Relaxed surfaces of KCr3Ir2S8 (C2/m)

Miller indices refer to the conventional cell with roughly a = 17.9 Å, b = 3.5 Å, c = 8.5 Å, beta = 104.5°. A slab's termination, or an adsorbate's site, needn't be the most stable one. Unless it was free, the lattice is the bulk crystal's, which may come from another functional.

A (20-1) slab (12 Cr, 8 Ir, 4 K and 32 S atoms, net moment 36 μB), relaxed in r2SCAN:
56
Lattice="7.1018 0 0 1.7754 10.632 0 0 0 29.5525" pbc="T T F"
K 7.102 0.164 8.3
S 3.533 7.999 8.742
S 7.117 8 8.739
Ir 5.324 6.462 8.95
S 3.566 4.829 8.989
S 7.083 4.827 8.987
Ir 1.775 6.435 8.969
S 1.767 2.097 10.311
S 5.336 2.085 10.315
Cr 5.326 4.366 10.843
Cr 1.776 4.378 10.854
S 1.776 6.76 11.187
S 5.326 6.758 11.173
Cr 3.556 8.33 11.195
Cr 7.097 8.33 11.191
S 1.777 9.924 11.245
S 5.326 9.931 11.206
Cr 3.549 1.645 11.783
Cr 7.104 1.671 11.823
S 3.551 3.945 12.371
S 7.101 3.966 12.378
S 1.77 1.028 13.621
S 5.332 1.03 13.612
S 3.557 8.42 13.581
S 7.096 8.42 13.578
Ir 1.776 9.985 13.613
Ir 5.326 9.992 13.587
K 1.776 5.746 14.776
K 5.326 5.741 14.777
Ir 5.326 1.503 15.939
S 1.77 10.458 15.94
S 5.331 10.459 15.931
Ir 1.776 1.496 15.966
S 3.545 3.067 15.971
S 7.108 3.068 15.975
S 3.551 7.542 17.182
S 7.102 7.521 17.175
Cr 7.099 9.817 17.73
Cr 3.553 9.842 17.769
S 1.776 1.556 18.347
S 5.325 1.563 18.308
Cr 3.546 3.157 18.358
Cr 7.107 3.157 18.361
S 1.776 4.729 18.379
S 5.326 4.727 18.366
Cr 1.775 7.122 18.71
Cr 5.326 7.109 18.698
S 1.766 9.402 19.238
S 5.335 9.391 19.241
Ir 1.778 5.026 20.603
Ir 5.327 5.052 20.584
S 3.536 6.658 20.563
S 7.12 6.661 20.565
S 3.569 3.488 20.811
S 7.086 3.488 20.814
K 5.327 0.692 21.252

A (20-1) slab (6 Cr, 4 Ir, 2 K and 16 S atoms, net moment 17.4 μB), relaxed in r2SCAN with the first 9 atoms held:
28
Lattice="3.5509 0 0 1.7754 10.632 0 0 0 28.453" pbc="T T F"
Cr 3.551 1.523 11.78
S 3.551 3.824 12.29
S 1.775 0.989 13.594
Ir 1.775 9.94 13.643
S 3.551 8.379 13.677
K 1.775 5.744 14.776
Ir 1.775 1.548 15.91
S 3.551 3.108 15.876
S 1.775 10.498 15.958
K 1.775 10.575 8.431
S 3.551 7.96 8.756
S 3.551 4.801 8.924
Ir 1.775 6.401 8.977
S 1.775 1.94 10.239
Cr 1.775 4.259 10.785
S 1.775 6.616 11.249
Cr 3.551 8.173 11.278
S 1.775 9.772 11.284
S 3.551 7.602 17.162
Cr 3.551 9.881 17.79
S 1.775 1.621 18.28
Cr 3.551 3.213 18.281
S 1.775 4.787 18.251
Cr 1.775 7.182 18.691
S 1.775 9.443 19.249
Ir 1.775 5.129 20.467
S 3.551 6.746 20.503
S 3.551 3.596 20.7

A (001) slab (12 Cr, 8 Ir, 4 K and 32 S atoms, net moment 36.1 μB), relaxed in r2SCAN:
56
Lattice="7.1018 0 0 1.7754 9.052 0 0 0 31.9949" pbc="T T F"
S 1.757 3.478 7.816
S 5.352 3.462 7.817
K 7.112 0.656 7.94
Cr 3.558 3.944 9.148
Cr 7.102 4.015 9.184
S 3.538 8.183 10.505
S 7.115 8.183 10.504
S 3.551 2.159 10.639
S 7.103 2.182 10.66
S 1.775 5.137 10.733
S 5.328 5.132 10.722
Ir 1.776 7.27 11.78
Ir 5.326 7.268 11.755
Cr 1.779 1.133 11.87
Cr 5.324 1.132 11.87
Ir 3.552 4.081 12.035
Ir 7.101 4.096 12.054
S 3.551 0.16 13.124
S 7.103 0.172 13.134
S 3.562 6.228 13.099
S 7.09 6.233 13.102
S 1.781 3.113 13.259
S 5.322 3.11 13.259
Cr 1.778 7.3 14.633
Cr 5.324 7.288 14.635
S 3.551 8.216 15.904
S 7.102 8.22 15.896
K 3.551 2.296 15.999
K 7.102 2.315 15.996
S 1.775 5.447 16.091
S 5.327 5.443 16.099
Cr 3.549 6.363 17.362
Cr 7.104 6.375 17.36
S 1.77 1.498 18.736
S 5.331 1.501 18.736
S 3.55 4.439 18.861
S 7.102 4.451 18.871
S 1.764 7.435 18.896
S 5.338 7.431 18.893
Ir 3.552 0.516 19.941
Ir 7.1 0.53 19.96
Cr 1.772 3.478 20.125
Cr 5.329 3.479 20.125
Ir 3.551 6.393 20.215
Ir 7.102 6.395 20.24
S 3.55 2.43 21.335
S 3.551 8.526 21.262
S 7.1 8.531 21.273
S 7.101 2.452 21.356
S 1.789 5.48 21.49
S 5.313 5.48 21.491
Cr 3.551 0.596 22.811
Cr 7.095 0.667 22.847
K 3.541 3.956 24.055
S 1.794 1.133 24.179
S 5.301 1.149 24.178
